Relaxed surfaces of Ga4Sb3As (I-42m)

Miller indices refer to the conventional cell with roughly a = 6.1 Å, c = 12.2 Å. A slab's termination, or an adsorbate's site, needn't be the most stable one. Unless it was free, the lattice is the bulk crystal's, which may come from another functional.

A (102) slab with N added as an adsorbate (4 As, 16 Ga, 1 N and 12 Sb atoms, net moment 1 μB), relaxed in RPBE with the first 16 atoms held:
33
Lattice="6.1697 0 0 0 17.4302 0 0 0 20.9971" pbc="T T F"
Sb 3.015 10.954 5.638
Sb 3.072 2.19 5.655
Sb 3.075 6.462 5.7
As 3.063 15.221 5.825
Ga 4.318 8.747 6.451
Ga 4.311 13.159 6.483
Ga 4.232 17.321 6.488
Ga 4.451 4.315 6.595
Ga 1.644 2.262 7.984
Ga 1.632 6.418 8.026
Ga 1.779 15.253 8.007
Ga 1.788 10.886 8.078
Sb 0.145 8.707 8.232
Sb 0.148 17.422 8.171
As 0.155 4.333 8.263
Sb 0.156 13.072 8.253
Sb 3.255 2.164 10.23
As 3.159 10.883 10.241
Sb 3.195 6.506 10.263
Ga 4.866 4.35 10.415
Ga 4.631 8.795 10.438
Sb 3.263 15.201 10.422
Ga 4.787 12.877 10.523
Ga 4.875 17.401 10.504
Ga 1.064 10.788 11.667
N 6.142 12.366 11.813
Ga 1.235 2.209 11.976
Ga 1.197 6.533 12.04
Ga 1.287 15.595 12.276
As 6.145 0.21 12.684
Sb 6.022 8.729 12.804
Sb 6.088 4.348 12.868
Sb 0.553 13.319 13.549

A (102) slab with N added as an adsorbate (4 As, 16 Ga, 1 N and 12 Sb atoms, net moment 1 μB), relaxed in RPBE with the first 16 atoms held:
33
Lattice="6.1697 0 0 0 17.4302 0 0 0 20.9971" pbc="T T F"
Sb 3.015 10.954 5.638
Sb 3.072 2.19 5.655
Sb 3.075 6.462 5.7
As 3.063 15.221 5.825
Ga 4.318 8.747 6.451
Ga 4.311 13.159 6.483
Ga 4.232 17.321 6.488
Ga 4.451 4.315 6.595
Ga 1.644 2.262 7.984
Ga 1.632 6.418 8.026
Ga 1.779 15.253 8.007
Ga 1.788 10.886 8.078
Sb 0.145 8.707 8.232
Sb 0.148 17.422 8.171
As 0.155 4.333 8.263
Sb 0.156 13.072 8.253
Sb 3.178 2.177 10.239
As 3.255 10.883 10.221
Sb 3.2 6.536 10.263
Ga 4.815 4.36 10.394
Sb 3.256 15.221 10.404
Ga 4.868 0.037 10.488
Ga 4.712 8.798 10.463
Ga 4.759 12.953 10.528
N 6.128 0.594 11.861
Ga 1.02 2.223 11.853
Ga 1.38 10.776 11.866
Ga 1.203 6.443 12.039
Ga 1.32 15.029 12.317
Sb 6.151 8.698 12.798
Sb 5.976 4.332 12.874
Sb 6.145 12.799 12.883
As 0.691 17.219 13.361

A (102) slab with N added as an adsorbate (4 As, 16 Ga, 1 N and 12 Sb atoms, net moment 1 μB), relaxed in RPBE with the first 16 atoms held:
33
Lattice="6.1697 0 0 0 17.4302 0 0 0 20.9971" pbc="T T F"
Sb 3.015 10.954 5.638
Sb 3.072 2.19 5.655
Sb 3.075 6.462 5.7
As 3.063 15.221 5.825
Ga 4.318 8.747 6.451
Ga 4.311 13.159 6.483
Ga 4.232 17.321 6.488
Ga 4.451 4.315 6.595
Ga 1.644 2.262 7.984
Ga 1.632 6.418 8.026
Ga 1.779 15.253 8.007
Ga 1.788 10.886 8.078
Sb 0.145 8.707 8.232
Sb 0.148 17.422 8.171
As 0.155 4.333 8.263
Sb 0.156 13.072 8.253
Sb 3.298 2.218 10.204
As 3.232 10.867 10.215
Sb 3.232 6.526 10.254
Sb 3.208 15.195 10.335
Ga 4.918 4.386 10.41
Ga 4.716 8.798 10.459
Ga 4.712 12.931 10.49
Ga 4.833 17.392 10.523
Ga 1.352 10.808 11.855
Ga 1.231 6.535 12.013
Ga 1.119 14.985 12.005
Ga 1.51 2.443 12.178
As 6.122 17.103 12.734
Sb 6.14 8.742 12.803
N 1.354 0.752 12.944
Sb 6.08 4.416 12.892
Sb 6.071 12.801 12.863

A (102) slab with N added as an adsorbate (4 As, 16 Ga, 1 N and 12 Sb atoms, net moment 1 μB), relaxed in RPBE with the first 16 atoms held:
33
Lattice="6.1697 0 0 0 17.4302 0 0 0 20.9971" pbc="T T F"
Sb 3.015 10.954 5.638
Sb 3.072 2.19 5.655
Sb 3.075 6.462 5.7
As 3.063 15.221 5.825
Ga 4.318 8.747 6.451
Ga 4.311 13.159 6.483
Ga 4.232 17.321 6.488
Ga 4.451 4.315 6.595
Ga 1.644 2.262 7.984
Ga 1.632 6.418 8.026
Ga 1.779 15.253 8.007
Ga 1.788 10.886 8.078
Sb 0.145 8.707 8.232
Sb 0.148 17.422 8.171
As 0.155 4.333 8.263
Sb 0.156 13.072 8.253
Sb 3.228 2.196 10.233
As 3.29 10.842 10.184
Sb 3.231 6.535 10.257
Sb 3.209 15.258 10.341
Ga 4.87 4.364 10.413
Ga 4.827 0.012 10.463
Ga 4.762 8.781 10.455
Ga 4.707 12.961 10.555
Ga 1.205 2.194 11.98
Ga 1.235 6.488 12.026
Ga 1.634 10.657 12.046
Ga 1.133 15.627 12.013
As 6.072 0.21 12.664
Sb 6.149 8.711 12.816
Sb 6.082 4.341 12.869
Sb 6.08 13.363 12.931
N 1.593 12.281 12.952

A (102) slab (4 As, 16 Ga and 12 Sb atoms), relaxed in RPBE with the first 16 atoms held:
32
Lattice="6.1697 0 0 0 17.4302 0 0 0 20.9971" pbc="T T F"
Sb 3.015 10.954 5.638
Sb 3.072 2.19 5.655
Sb 3.075 6.462 5.7
As 3.063 15.221 5.825
Ga 4.318 8.747 6.451
Ga 4.311 13.159 6.483
Ga 4.232 17.321 6.488
Ga 4.451 4.315 6.595
Ga 1.644 2.262 7.984
Ga 1.632 6.418 8.026
Ga 1.779 15.253 8.007
Ga 1.788 10.886 8.078
Sb 0.145 8.707 8.232
Sb 0.148 17.422 8.171
As 0.155 4.333 8.263
Sb 0.156 13.072 8.253
Sb 3.234 2.165 10.249
As 3.234 10.909 10.238
Sb 3.219 6.534 10.271
Sb 3.235 15.236 10.324
Ga 4.857 4.354 10.414
Ga 4.699 8.819 10.458
Ga 4.733 12.972 10.523
Ga 4.847 17.412 10.477
Ga 1.349 10.932 11.9
Ga 1.206 2.079 12.006
Ga 1.212 6.499 12.041
Ga 1.142 15.357 11.989
As 6.134 0.013 12.656
Sb 6.146 8.778 12.787
Sb 6.091 4.287 12.854
Sb 6.165 13.065 12.852

A (312) slab (6 As, 24 Ga and 18 Sb atoms), relaxed in r2SCAN+rVV10 with the first 16 atoms held:
48
Lattice="7.3325 0 0 -2.4564 16.2192 0 0 0 23.8392" pbc="T T F"
Ga -1.187 11.51 10.752
Ga 0.008 15.38 10.767
Ga 3.707 3.287 10.938
Ga 4.777 7.422 10.86
Sb 0 0 11.281
Sb 1.219 4.055 11.281
As 2.438 8.11 11.281
Sb 3.657 12.164 11.281
Ga 1.26 6.349 12.558
Ga 2.456 10.219 12.573
Ga -0.108 2.261 12.666
Ga 3.698 14.345 12.744
As 4.885 2.948 13.087
Sb 6.104 7.003 13.087
Sb -0.009 11.058 13.087
Sb 1.21 15.113 13.087
Sb 3.452 14.383 7.335
Sb 0.973 6.259 7.366
Sb 2.12 10.362 7.446
As -0.187 2.19 7.52
Ga 3.495 6.426 7.801
Ga 4.168 8.837 7.775
Ga 1.671 0.752 7.875
Ga -1.381 14.521 7.949
Ga 0.152 4.236 8.846
Ga 6.141 0.355 8.853
Ga 2.429 12.541 8.929
Ga 1.276 8.362 9.026
Sb 3.707 1.111 9.49
Sb 4.979 5.108 9.52
Sb -1.195 9.231 9.473
As 0.044 13.254 9.508
Ga 3.802 1.132 14.455
Ga 5.136 5.023 14.464
Ga -1.152 9.117 14.612
Ga 0.108 13.281 14.563
Sb 2.616 5.819 14.819
As 5.026 13.935 14.852
Sb 1.197 1.832 14.988
Sb 3.608 9.964 15.014
Ga 1.915 8.105 15.841
Ga 3.312 12.491 15.776
Ga 4.483 16.102 15.779
Ga 0.819 4.271 15.882
As -0.28 8.196 16.786
Sb 4.631 0.205 16.882
Sb 6.199 5.597 16.925
Sb 1.306 13.641 16.953

A (312) slab (12 As, 48 Ga and 36 Sb atoms), relaxed in r2SCAN+rVV10 with the first 40 atoms held:
96
Lattice="14.6649 0 0 -2.4564 16.2192 0 0 0 25.102" pbc="T T F"
Ga 1.26 6.349 10.738
Ga 8.592 6.349 10.738
Ga -0.108 2.261 10.845
Ga 7.224 2.261 10.845
Ga 2.456 10.219 10.752
Ga 9.788 10.219 10.752
Ga 3.698 14.345 10.924
Ga 11.03 14.345 10.924
As 4.885 2.948 11.266
As 12.218 2.948 11.266
Sb 6.104 7.003 11.266
Sb 13.437 7.003 11.266
Sb -0.009 11.058 11.266
Sb 7.323 11.058 11.266
Sb 1.21 15.113 11.266
Sb 8.542 15.113 11.266
Ga 3.707 1.188 12.544
Ga 11.04 1.188 12.544
Ga 4.903 5.058 12.558
Ga 12.235 5.058 12.558
Ga -1.187 9.184 12.73
Ga 6.145 9.184 12.73
Ga -0.118 13.319 12.651
Ga 7.215 13.319 12.651
Sb 1.219 1.842 13.072
Sb 8.551 1.842 13.072
Sb 2.438 5.897 13.072
Sb 9.77 5.897 13.072
Sb 3.657 9.952 13.072
Sb 10.989 9.952 13.072
As 4.876 14.006 13.072
As 12.208 14.006 13.072
Ga 3.698 12.246 14.35
Ga 11.03 12.246 14.35
Ga -2.439 16.116 14.364
Ga 4.894 16.116 14.364
Ga 1.26 4.022 14.536
Ga 8.592 4.022 14.536
Ga 2.33 8.158 14.458
Ga 9.662 8.158 14.458
Sb 4.717 5.264 7.281
Sb 12.05 5.264 7.281
Sb -1.399 9.358 7.317
Sb 5.933 9.358 7.317
As -0.18 13.327 7.467
As 7.153 13.327 7.467
Sb 2.574 16.166 7.496
Sb 9.907 16.166 7.496
Ga -0.063 5.526 7.766
Ga 7.269 5.526 7.766
Ga 2.171 13.551 7.827
Ga 9.504 13.551 7.827
Ga 0.644 7.902 7.874
Ga 7.977 7.902 7.874
Ga 0.144 15.348 8.846
Ga 7.476 15.348 8.846
Ga 4.816 7.469 8.896
Ga 12.148 7.469 8.896
Ga -1.065 11.497 8.856
Ga 6.267 11.497 8.856
Ga 3.895 3.797 9.225
Ga 11.227 3.797 9.225
Sb 7.251 0.013 9.398
Sb 14.583 0.013 9.398
Sb 1.276 3.997 9.416
Sb 8.608 3.997 9.416
Sb 3.72 12.151 9.414
Sb 11.052 12.151 9.414
As 2.468 8.119 9.476
As 9.801 8.119 9.476
Sb 4.808 0.561 14.878
Sb 12.14 0.561 14.878
As 0.034 8.849 14.855
As 7.366 8.849 14.855
Sb 6.102 4.891 14.968
Sb 13.435 4.891 14.968
Sb 1.192 13.058 14.966
Sb 8.525 13.058 14.966
Ga 4.47 2.987 15.694
Ga 11.803 2.987 15.694
Ga 5.651 7.391 15.732
Ga 12.984 7.391 15.732
Ga -0.387 11.105 15.673
Ga 6.946 11.105 15.673
Ga 1.693 1.5 16.748
Ga 9.026 1.5 16.748
As 2.419 3.752 16.727
As 9.751 3.752 16.727
Sb 3.632 8.538 16.838
Sb 10.964 8.538 16.838
Sb 4.599 11.318 16.755
Sb 11.931 11.318 16.755
Sb -1.591 15.407 16.83
Sb 5.741 15.407 16.83
Ga 1.374 15.046 17.006
Ga 8.707 15.046 17.006

A (116) slab (6 As, 24 Ga and 18 Sb atoms), relaxed in r2SCAN+rVV10 with the first 16 atoms held:
48
Lattice="8.4721 0 0 0 14.047 0 0 0 23.8033" pbc="T T F"
Ga 2.227 13.38 10.75
Ga 6.245 13.38 10.75
Ga 0 6.5 10.799
Ga 4.236 6.303 10.892
Sb 2.118 1.909 11.249
Sb 6.354 1.909 11.249
As 0 8.932 11.249
Sb 4.236 8.932 11.249
Ga 4.236 2.668 12.604
Ga 2.009 9.547 12.555
Ga 6.463 9.547 12.555
Ga 0 2.47 12.697
Sb 0 5.1 13.054
As 4.236 5.1 13.054
Sb 2.118 12.124 13.054
Sb 6.354 12.124 13.054
Sb 4.141 2.702 7.34
Sb 2.06 9.887 7.376
Sb 6.403 9.897 7.351
As 8.384 2.667 7.49
Ga 2.959 7.531 7.849
Ga 5.436 7.564 7.799
Ga 5.078 0.371 7.893
Ga 7.587 0.455 7.882
Ga 1.955 3.012 8.825
Ga 6.358 3.168 8.832
Ga 4.243 10.315 8.866
Ga 8.458 10.016 8.987
Sb 2.086 5.653 9.465
Sb 6.37 5.746 9.456
Sb 0.031 12.656 9.484
As 4.233 12.735 9.486
Ga 6.292 5.458 14.437
Ga 2.168 5.613 14.467
Ga 8.43 12.699 14.492
Ga 4.284 12.603 14.558
As 8.47 1.125 14.82
Sb 6.354 8.093 14.814
Sb 4.23 1.269 14.932
Sb 2.136 8.344 14.97
Ga 4.385 9.491 15.746
Ga 6.543 2.242 15.792
Ga 1.922 2.26 15.778
Ga 8.354 9.38 15.834
As 4.906 11.587 16.763
Sb 1.462 4.545 16.883
Sb 7.002 4.527 16.894
Sb 7.637 11.657 16.868
